Relaxed point defects in NiAsSbO4 (Pbam)

Each is one defect in a periodic cell, named by the atoms that it adds and removes. Nearby atoms may have rearranged, and its site needn't be the most stable one. Unless it was free, the lattice is the bulk crystal's, which may come from another functional.

One interstitial O atom (As4Ni4O17Sb4), relaxed in r2SCAN+U with the lattice free:
29
Lattice="0 -0.0001 -5.7758 0.0084 -7.913 -5.7757 -8.7571 0.0097 -5.7759" pbc="T T T"
O -5.601 -7.25 -14.436
O -7.328 -5.534 -12.961
O -5.402 -6.862 -11.548
As -7.136 -6.684 -11.548
O -5.169 -3.875 -11.548
O -7.833 -2.842 -11.548
As -6.157 -2.593 -11.548
O -2.907 -6.417 -10.161
O -5.875 -1.545 -10.167
O -7.328 -5.534 -10.134
Sb -1.581 -6.663 -8.66
Sb -5.951 -5.291 -8.66
O -1.214 -4.723 -8.66
O -7.591 -3.208 -8.66
Sb -2.844 -2.702 -8.66
Sb -7.237 -1.279 -8.66
O -2.907 -6.417 -7.158
Ni -0.024 -4.013 -7.199
O -1.499 -2.47 -7.157
O -5.875 -1.545 -7.152
Ni -4.377 -0.002 -7.184
As -2.695 -5.214 -5.772
O -0.946 -5.146 -5.772
As -1.672 -1.277 -5.772
O -3.402 -1.115 -5.772
O -1.499 -2.469 -4.387
Ni -4.377 -0.002 -4.36
Ni -0.024 -4.013 -4.345
O -3.206 -0.76 -2.884
